Relaxed structures from a DFT study of the Σ31 (651)[-111] symmetric tilt grain boundary in CsCl-type RuAl

They can include metastable forms and reference structures, such as a clean host or a free molecule. Learned potentials proposed many of the starting structures, and made any amorphous part.

One form of the boundary (66 Al and 66 Ru atoms), relaxed in r2SCAN:
132
Lattice="5.1668 0 0 1.7223 13.561 0 0 0 25.5268" pbc="T T T"
Ru 1.532 11.556 0.02
Al 4.12 11.559 0.029
Ru 1.591 0.44 0.509
Al 4.179 0.442 0.538
Al 0.796 2.821 1.068
Ru 3.378 2.829 1.053
Al 2.469 5.164 1.419
Ru 5.063 5.175 1.418
Ru 1.609 7.587 1.607
Al 4.181 7.59 1.597
Ru 3.322 10.035 1.902
Al 5.917 10.063 1.93
Al 2.394 12.426 2.172
Ru 4.978 12.486 2.336
Al 2.476 1.326 2.847
Ru 5.089 1.288 2.988
Ru 1.661 3.608 3.536
Al 4.238 3.634 3.531
Ru 3.411 6.056 3.632
Al 0.832 6.038 3.653
Al 2.485 8.497 3.712
Ru 5.083 8.474 3.738
Al 4.289 10.919 4.072
Ru 1.708 11.088 4.187
Ru 2.956 13.238 4.599
Al 5.517 13.369 4.573
Al 5.955 9.457 5.745
Al 2.666 4.66 5.784
Ru 5.234 4.66 5.791
Ru 1.792 7.131 5.774
Al 4.385 7.067 5.789
Ru 3.372 9.47 5.799
Ru 3.583 2.088 5.854
Al 1.001 2.251 5.98
Ru 3.668 13.363 6.841
Al 6.234 13.349 7.017
Ru 1.958 11.01 7.305
Al 4.536 11.012 7.439
Ru 5.208 8.529 7.803
Al 0.932 6.089 7.913
Ru 3.519 6.083 7.948
Al 2.616 8.463 7.877
Ru 1.841 3.702 8.083
Al 4.419 3.69 8.069
Ru 0.233 1.379 8.597
Al 2.815 1.393 8.616
Al 2.727 12.502 9.207
Ru 5.315 12.522 9.206
Ru 3.558 10.089 9.629
Al 6.156 10.098 9.599
Ru 1.78 7.634 9.984
Al 4.362 7.643 9.965
Al 2.68 5.229 10.184
Ru 5.27 5.248 10.16
Al 1.059 2.892 10.496
Ru 3.632 2.879 10.489
Ru 1.896 0.476 10.977
Al 4.491 0.497 10.968
Ru 1.825 11.609 11.478
Al 4.398 11.597 11.488
Al 2.679 9.212 11.882
Ru 5.271 9.211 11.874
Al 0.964 6.807 12.185
Ru 3.551 6.815 12.172
Al 4.441 4.404 12.435
Ru 1.852 4.406 12.452
Al 2.769 2.002 12.792
Ru 5.357 2.005 12.783
Al 2.71 13.119 13.302
Ru 5.298 13.121 13.272
Ru 3.511 10.733 13.816
Al 6.093 10.74 13.831
Ru 1.826 8.386 14.182
Al 4.42 8.397 14.183
Al 2.708 5.971 14.36
Ru 5.28 5.974 14.371
Al 0.972 3.498 14.694
Ru 3.567 3.526 14.665
Al 4.495 1.135 14.936
Ru 1.911 1.075 15.099
Al 4.413 12.235 15.61
Ru 1.801 12.273 15.751
Al 2.651 9.927 16.294
Ru 5.228 9.953 16.299
Ru 3.478 7.505 16.396
Al 6.057 7.523 16.416
Ru 1.806 5.087 16.501
Al 4.404 5.064 16.475
Al 2.6 2.642 16.835
Ru 5.181 2.473 16.951
Al 1.372 0.192 17.336
Ru 3.933 0.323 17.363
Al 0.934 4.104 18.508
Ru 5.097 6.43 18.538
Al 4.223 8.902 18.547
Ru 3.517 4.091 18.563
Al 2.504 6.494 18.553
Ru 1.655 8.901 18.555
Ru 3.306 11.473 18.617
Al 5.888 11.31 18.744
Ru 3.221 0.198 19.604
Al 0.655 0.212 19.78
Ru 4.931 2.551 20.069
Al 2.353 2.549 20.203
Ru 1.681 5.032 20.567
Al 4.273 5.099 20.64
Ru 3.37 7.478 20.712
Al 5.957 7.472 20.677
Al 2.47 9.871 20.832
Ru 5.048 9.859 20.846
Al 4.074 12.168 21.38
Ru 6.656 12.182 21.361
Ru 1.574 1.039 21.97
Al 4.162 1.059 21.97
Al 0.733 3.463 22.363
Ru 3.332 3.472 22.392
Al 2.527 5.918 22.728
Ru 5.109 5.927 22.748
Ru 1.619 8.314 22.923
Al 4.21 8.332 22.947
Ru 3.257 10.682 23.252
Al 5.83 10.669 23.26
Al 2.398 13.064 23.731
Ru 4.993 13.086 23.741
Ru 5.064 1.952 24.241
Al 2.491 1.964 24.251
Al 4.21 4.349 24.645
Ru 1.618 4.35 24.637
Ru 3.338 6.746 24.935
Al 5.925 6.754 24.948
Al 2.448 9.157 25.198
Ru 5.037 9.155 25.216

One form of the boundary (60 Al and 60 Ru atoms), relaxed in r2SCAN:
120
Lattice="5.1668 0 0 1.7223 13.561 0 0 0 23.2268" pbc="T T T"
Ru 1.559 9.838 0.17
Al 4.118 9.82 0.176
Ru 3.327 12.288 0.563
Al 5.908 12.309 0.55
Al 0.733 1.187 0.901
Ru 3.308 1.215 0.855
Ru 5.123 3.68 1.325
Al 2.563 3.703 1.384
Ru 1.646 6.016 1.808
Al 4.233 5.995 1.846
Ru 3.334 8.325 2.174
Al 5.896 8.336 2.154
Al 2.414 10.721 2.379
Ru 5.017 10.739 2.39
Ru 6.787 13.214 2.744
Al 4.225 13.259 2.744
Al 4.174 2.092 2.995
Ru 1.582 2.127 3.147
Al 0.78 4.519 3.702
Ru 3.387 4.491 3.805
Al 2.538 6.822 4.294
Ru 5.132 6.822 4.266
Ru 1.679 9.221 4.405
Al 4.259 9.205 4.435
Ru 3.354 11.638 4.52
Al 5.922 11.635 4.509
Al 0.905 0.536 4.882
Ru 3.477 0.692 4.983
Ru 4.765 2.785 5.437
Al 2.165 2.973 5.377
Al 4.361 5.405 6.429
Ru 1.787 5.282 6.541
Al 4.258 12.614 6.531
Ru 3.482 7.818 6.584
Al 6.076 7.826 6.556
Al 2.634 10.218 6.574
Ru 5.204 10.278 6.568
Ru 1.673 12.631 6.587
Ru 5.389 3.126 7.679
Al 2.808 3.089 7.835
Ru 3.67 0.701 8.019
Al 1.093 0.734 8.127
Al 6.006 11.622 8.64
Ru 3.443 11.704 8.575
Ru 1.743 9.235 8.742
Al 4.32 9.236 8.724
Ru 5.207 6.825 8.858
Al 2.612 6.874 8.857
Al 1.13 4.615 9.509
Ru 3.699 4.635 9.478
Ru 1.876 2.197 9.961
Al 4.463 2.167 9.961
Ru 1.847 13.289 10.306
Al 4.457 13.336 10.279
Al 2.57 10.75 10.712
Ru 5.167 10.77 10.752
Ru 3.48 8.361 11.004
Al 6.035 8.367 10.997
Ru 1.884 6.099 11.405
Al 4.474 6.08 11.453
Al 2.771 3.741 11.79
Ru 5.331 3.723 11.783
Al 0.981 1.252 12.163
Ru 3.562 1.273 12.176
Ru 3.581 12.346 12.468
Al 6.156 12.374 12.515
Ru 1.766 9.881 12.938
Al 4.326 9.858 12.998
Ru 5.243 7.545 13.422
Al 2.656 7.566 13.46
Al 0.993 5.225 13.768
Ru 3.555 5.236 13.787
Ru 1.872 2.822 14.003
Al 4.475 2.84 13.993
Ru 0.102 0.348 14.357
Al 2.664 0.302 14.357
Al 2.715 11.469 14.608
Ru 5.307 11.434 14.761
Al 6.109 9.042 15.315
Ru 3.502 9.07 15.418
Ru 1.757 6.739 15.879
Al 4.351 6.739 15.907
Ru 5.21 4.34 16.018
Al 2.63 4.356 16.048
Al 0.967 1.926 16.122
Ru 3.535 1.923 16.133
Al 5.984 13.025 16.495
Ru 3.412 12.87 16.597
Al 4.724 10.588 16.99
Ru 2.124 10.776 17.05
Al 2.528 8.156 18.043
Al 2.631 0.947 18.144
Ru 5.216 0.93 18.201
Ru 1.685 3.283 18.182
Al 4.255 3.343 18.188
Al 0.813 5.735 18.169
Ru 3.407 5.743 18.197
Ru 5.102 8.279 18.154
Ru 1.5 10.435 19.292
Al 4.081 10.472 19.449
Ru 3.219 12.86 19.632
Al 5.796 12.828 19.74
Ru 3.446 1.857 20.189
Al 0.883 1.939 20.253
Al 2.569 4.325 20.338
Ru 5.146 4.326 20.355
Ru 1.683 6.736 20.471
Al 4.277 6.687 20.47
Ru 3.19 8.926 21.092
Al 5.759 8.946 21.122
Al 2.426 11.394 21.575
Ru 5.013 11.364 21.574
Al 2.432 0.225 21.893
Ru 5.043 0.272 21.919
Al 4.319 2.811 22.326
Ru 1.722 2.791 22.365
Al 0.854 5.194 22.61
Ru 3.409 5.2 22.618
Ru 5.005 7.462 23.019
Al 2.415 7.481 23.067

One form of the boundary (64 Al and 64 Ru atoms), relaxed in r2SCAN:
128
Lattice="5.1668 0 0 1.7223 13.561 0 0 0 24.7498" pbc="T T T"
Al 3.802 11.799 0.069
Ru 6.39 11.778 0.098
Al 3.823 0.627 0.436
Ru 1.23 0.656 0.462
Al 0.52 3.09 0.905
Ru 3.098 3.076 0.889
Al 2.167 5.432 1.307
Ru 4.767 5.436 1.324
Ru 1.341 7.891 1.769
Al 3.931 7.905 1.802
Ru 2.976 10.294 2.118
Al 5.55 10.289 2.141
Al 2.016 12.613 2.276
Ru 4.598 12.701 2.319
Al 2.23 1.579 2.622
Ru 4.804 1.527 2.722
Ru 1.451 3.849 3.348
Al 4.033 3.826 3.277
Al 5.69 6.294 3.464
Ru 3.122 6.193 3.579
Al 2.105 8.96 4.036
Ru 4.719 8.848 4.232
Al 3.703 11.286 4.331
Al 3.564 0.094 4.387
Ru 0.976 0.229 4.428
Ru 6.277 11.364 4.457
Ru 5.416 4.584 5.571
Al 4.425 6.875 5.642
Ru 1.838 7.009 5.6
Al 2.842 4.506 5.697
Ru 3.858 2.067 5.796
Al 1.244 2.179 5.993
Ru 3.983 12.974 6.45
Al 6.551 13.075 6.564
Ru 2.313 10.63 6.681
Al 4.895 10.606 6.752
Ru 5.665 8.308 7.307
Al 3.091 8.359 7.406
Ru 3.737 5.921 7.709
Al 1.155 5.833 7.753
Ru 2.115 3.513 7.911
Al 4.689 3.509 7.888
Al 3.07 1.125 8.227
Ru 0.48 1.111 8.26
Al 3.028 12.212 8.721
Ru 5.628 12.216 8.705
Al 1.381 9.871 9.124
Ru 3.959 9.857 9.14
Ru 2.091 7.437 9.566
Al 4.684 7.407 9.592
Ru 5.529 4.997 9.93
Al 2.941 5.018 9.959
Al 1.32 2.629 10.209
Ru 3.893 2.631 10.181
Ru 2.208 0.222 10.538
Al 4.794 0.24 10.559
Ru 2.171 11.37 11
Al 4.753 11.387 11.014
Al 2.997 8.955 11.389
Ru 5.58 8.972 11.403
Al 1.234 6.541 11.845
Ru 3.82 6.558 11.865
Ru 2.135 4.149 12.223
Al 4.708 4.152 12.194
Al 3.087 1.762 12.444
Ru 0.499 1.783 12.473
Al 3.066 12.935 12.811
Ru 5.659 12.905 12.837
Ru 3.791 10.485 13.264
Al 6.369 10.471 13.28
Ru 2.122 8.125 13.699
Al 4.722 8.13 13.682
Ru 5.548 5.67 14.144
Al 2.958 5.656 14.177
Al 1.339 3.272 14.516
Ru 3.913 3.267 14.492
Ru 2.291 0.86 14.694
Al 4.873 0.948 14.651
Al 4.659 11.982 14.997
Ru 2.085 12.034 15.097
Al 2.856 9.735 15.651
Ru 5.438 9.712 15.723
Al 1.199 7.267 15.839
Ru 3.767 7.368 15.954
Al 4.784 4.601 16.41
Ru 2.17 4.713 16.607
Al 3.186 2.275 16.706
Ru 0.612 2.197 16.832
Ru 5.913 13.332 16.803
Al 3.325 13.467 16.762
Ru 1.473 8.977 17.946
Ru 5.051 6.552 17.975
Al 2.464 6.686 18.016
Al 4.047 9.055 18.072
Ru 3.031 11.494 18.171
Al 5.645 11.382 18.368
Ru 2.906 0.587 18.824
Al 0.338 0.486 18.939
Ru 4.576 2.931 19.056
Al 1.994 2.955 19.127
Ru 1.224 5.253 19.681
Al 3.798 5.202 19.781
Ru 3.152 7.64 20.084
Al 5.734 7.728 20.128
Ru 4.774 10.048 20.286
Al 2.2 10.052 20.263
Al 3.819 12.436 20.601
Ru 6.409 12.45 20.635
Ru 1.261 1.345 21.08
Al 3.861 1.349 21.096
Ru 2.93 3.704 21.515
Al 5.508 3.69 21.499
Ru 4.798 6.124 21.941
Al 2.205 6.154 21.967
Al 3.948 8.543 22.334
Ru 1.36 8.564 22.305
Ru 2.996 10.93 22.555
Al 5.569 10.933 22.584
Al 2.095 13.321 22.934
Ru 4.681 13.339 22.913
Al 2.136 2.174 23.389
Ru 4.718 2.191 23.375
Ru 1.309 4.589 23.778
Al 3.892 4.606 23.764
Ru 3.069 7.003 24.24
Al 5.655 7.02 24.22
Al 2.181 9.409 24.569
Ru 4.754 9.412 24.598

The cleaved cell (66 Al and 66 Ru atoms, net moment 5.2 μB), relaxed in r2SCAN:
132
Lattice="5.1668 0 0 1.7223 13.561 0 0 0 38.5268" pbc="T T F"
Al 5.993 9.374 6.927
Ru 3.435 9.349 6.982
Ru 1.9 7.068 7.236
Al 4.492 6.977 7.271
Al 2.731 4.645 7.603
Ru 5.319 4.613 7.591
Al 0.983 2.218 7.985
Ru 3.565 2.22 7.964
Ru 3.527 13.382 8.359
Al 6.111 13.372 8.364
Ru 1.913 10.974 8.596
Al 4.476 10.997 8.739
Ru 5.24 8.564 9.148
Al 2.655 8.536 9.199
Al 0.99 6.165 9.48
Ru 3.569 6.155 9.509
Al 4.438 3.747 9.838
Ru 1.852 3.763 9.849
Al 2.704 1.343 10.231
Ru 5.292 1.332 10.232
Al 2.68 12.482 10.623
Ru 5.274 12.494 10.616
Ru 3.565 10.1 11.011
Al 6.153 10.111 10.976
Ru 1.828 7.703 11.404
Al 4.419 7.702 11.403
Ru 5.287 5.297 11.736
Al 2.705 5.295 11.75
Al 0.999 2.884 12.079
Ru 3.576 2.876 12.091
Ru 1.825 0.442 12.504
Al 4.408 0.448 12.486
Ru 1.802 11.601 12.915
Al 4.378 11.603 12.922
Al 2.682 9.239 13.322
Ru 5.266 9.245 13.316
Al 0.996 6.865 13.656
Ru 3.572 6.858 13.653
Ru 1.837 4.426 13.985
Al 4.425 4.42 13.975
Al 2.723 1.986 14.332
Ru 5.318 1.986 14.306
Al 2.663 13.093 14.811
Ru 5.257 13.102 14.774
Ru 3.501 10.738 15.29
Al 6.087 10.747 15.304
Ru 1.82 8.405 15.653
Al 4.421 8.411 15.651
Al 2.721 5.997 15.849
Ru 5.291 5.993 15.858
Al 0.947 3.494 16.199
Ru 3.546 3.527 16.182
Al 4.461 1.111 16.448
Ru 1.881 1.067 16.606
Al 4.397 12.231 17.132
Ru 1.787 12.261 17.257
Al 2.642 9.925 17.772
Ru 5.217 9.943 17.769
Ru 3.482 7.516 17.876
Al 6.064 7.532 17.902
Ru 1.802 5.095 17.987
Al 4.401 5.085 17.967
Al 2.564 2.645 18.341
Ru 5.151 2.481 18.45
Al 1.319 0.193 18.831
Ru 3.882 0.366 18.877
Al 0.918 4.119 19.997
Ru 5.106 6.443 20.029
Al 2.51 6.509 20.035
Ru 1.673 8.91 20.042
Al 4.242 8.904 20.028
Ru 3.501 4.111 20.05
Al 5.933 11.321 20.094
Ru 3.35 11.465 20.057
Ru 3.22 0.145 21.12
Al 0.648 0.169 21.281
Ru 4.931 2.525 21.524
Al 2.352 2.517 21.654
Ru 1.698 5.034 22.049
Al 4.293 5.101 22.123
Ru 3.39 7.487 22.196
Al 5.978 7.484 22.169
Al 2.505 9.873 22.315
Ru 5.082 9.884 22.318
Al 4.061 12.156 22.912
Ru 6.646 12.159 22.879
Ru 1.566 1.022 23.444
Al 4.151 1.043 23.449
Al 0.718 3.441 23.817
Ru 3.319 3.466 23.844
Al 2.556 5.944 24.204
Ru 5.134 5.941 24.229
Ru 1.639 8.335 24.424
Al 4.237 8.35 24.428
Ru 3.263 10.672 24.773
Al 5.837 10.672 24.796
Al 2.407 13.053 25.245
Ru 5.002 13.068 25.249
Al 2.461 1.937 25.702
Ru 5.041 1.924 25.702
Ru 1.612 4.366 26.06
Al 4.202 4.352 26.074
Ru 3.379 6.786 26.421
Al 5.974 6.801 26.436
Al 2.459 9.161 26.734
Ru 5.044 9.163 26.744
Ru 1.563 11.54 27.103
Al 4.143 11.54 27.087
Ru 1.603 0.399 27.542
Al 4.189 0.41 27.571
Al 0.749 2.813 27.952
Ru 3.336 2.824 27.959
Al 2.492 5.239 28.314
Ru 5.074 5.233 28.306
Ru 1.633 7.646 28.668
Al 4.219 7.632 28.685
Ru 3.331 10.02 28.995
Al 5.912 10.027 29.027
Al 2.398 12.385 29.309
Ru 4.987 12.421 29.372
Al 2.525 1.31 29.807
Ru 5.129 1.269 29.951
Ru 1.595 3.707 30.199
Al 4.19 3.695 30.191
Al 0.779 6.104 30.549
Ru 3.359 6.102 30.57
Al 2.508 8.518 30.916
Ru 5.098 8.488 30.93
Al 4.246 10.834 31.244
Ru 1.657 10.935 31.28
Ru 3.177 13.205 31.533
Al 5.734 13.229 31.6

The cleaved cell (66 Al and 66 Ru atoms, net moment 4.2 μB), relaxed in r2SCAN:
132
Lattice="5.1668 0 0 1.7223 13.561 0 0 0 38.5268" pbc="T T F"
Al 2.651 7.833 6.924
Ru 5.253 7.848 6.928
Ru 3.615 5.507 7.225
Al 1.041 5.488 7.281
Ru 1.767 3.07 7.567
Al 4.364 3.091 7.63
Al 2.581 0.737 7.939
Ru 5.161 0.581 7.978
Al 5.345 11.812 8.114
Ru 2.779 11.855 8.302
Ru 3.733 9.505 8.565
Al 6.306 9.354 8.706
Al 4.471 6.991 9.141
Ru 1.895 7.008 9.151
Al 2.704 4.596 9.448
Ru 5.286 4.61 9.504
Al 0.918 2.208 9.826
Ru 3.496 2.197 9.866
Ru 3.512 13.339 10.192
Al 6.098 13.42 10.287
Ru 1.838 10.989 10.528
Al 4.413 10.937 10.658
Al 2.754 8.582 10.957
Ru 5.328 8.59 10.97
Al 0.975 6.165 11.379
Ru 3.562 6.157 11.37
Al 4.41 3.742 11.734
Ru 1.827 3.756 11.723
Al 2.697 1.342 12.15
Ru 5.291 1.339 12.114
Al 2.668 12.482 12.522
Ru 5.255 12.478 12.484
Ru 3.525 10.082 12.896
Al 6.113 10.096 12.91
Al 4.442 7.712 13.246
Ru 1.852 7.708 13.251
Al 2.7 5.298 13.63
Ru 5.281 5.299 13.63
Al 0.998 2.882 13.975
Ru 3.574 2.878 13.992
Ru 1.818 0.434 14.404
Al 4.396 0.435 14.368
Ru 1.803 11.599 14.816
Al 4.377 11.592 14.803
Al 2.669 9.23 15.214
Ru 5.254 9.233 15.212
Al 1.009 6.865 15.519
Ru 3.582 6.86 15.521
Ru 1.835 4.427 15.872
Al 4.423 4.421 15.864
Al 2.714 1.983 16.224
Ru 5.309 1.982 16.195
Al 2.659 13.09 16.707
Ru 5.254 13.098 16.661
Ru 3.506 10.734 17.173
Al 6.091 10.746 17.193
Ru 1.809 8.397 17.536
Al 4.409 8.407 17.54
Al 2.723 5.998 17.726
Ru 5.29 5.997 17.737
Al 0.942 3.495 18.083
Ru 3.541 3.532 18.066
Al 4.452 1.108 18.337
Ru 1.872 1.069 18.494
Al 4.396 12.234 19.017
Ru 1.783 12.26 19.144
Al 2.633 9.924 19.649
Ru 5.209 9.941 19.647
Ru 3.475 7.516 19.761
Al 6.055 7.534 19.79
Ru 1.794 5.102 19.869
Al 4.393 5.09 19.85
Al 2.553 2.653 20.222
Ru 5.142 2.489 20.329
Al 1.308 0.193 20.718
Ru 3.87 0.381 20.76
Al 0.92 4.121 21.884
Ru 3.502 4.102 21.936
Ru 5.102 6.443 21.913
Al 2.508 6.503 21.921
Ru 1.669 8.913 21.926
Al 4.237 8.909 21.912
Al 5.924 11.332 21.941
Ru 3.338 11.471 21.945
Ru 3.217 0.168 23.01
Al 0.647 0.2 23.171
Ru 4.922 2.548 23.428
Al 2.343 2.534 23.562
Ru 1.681 5.043 23.942
Al 4.277 5.099 24.014
Ru 3.381 7.485 24.082
Al 5.968 7.487 24.052
Al 2.504 9.867 24.204
Ru 5.082 9.887 24.206
Ru 6.621 12.158 24.731
Al 4.029 12.158 24.758
Ru 1.552 1.04 25.349
Al 4.144 1.069 25.339
Al 0.715 3.464 25.724
Ru 3.312 3.475 25.757
Al 2.545 5.942 26.103
Ru 5.119 5.947 26.121
Ru 1.63 8.326 26.311
Al 4.226 8.349 26.312
Ru 3.27 10.672 26.649
Al 5.847 10.668 26.67
Al 2.378 13.029 27.088
Ru 4.977 13.056 27.08
Ru 5.058 1.933 27.596
Al 2.484 1.96 27.629
Ru 1.618 4.376 27.97
Al 4.2 4.352 27.985
Ru 3.379 6.788 28.3
Al 5.975 6.809 28.328
Al 2.461 9.157 28.606
Ru 5.04 9.178 28.598
Ru 1.577 11.526 28.96
Al 4.152 11.549 28.966
Al 4.084 0.324 29.302
Ru 1.511 0.383 29.374
Al 0.813 2.868 29.844
Ru 3.409 2.799 29.987
Al 2.484 5.244 30.196
Ru 5.049 5.263 30.209
Al 4.247 7.651 30.538
Ru 1.654 7.657 30.556
Ru 3.352 10.01 30.87
Al 5.92 10.035 30.867
Al 2.482 12.337 31.219
Ru 5.064 12.431 31.254
Ru 4.89 1.152 31.52
Al 2.281 1.172 31.603
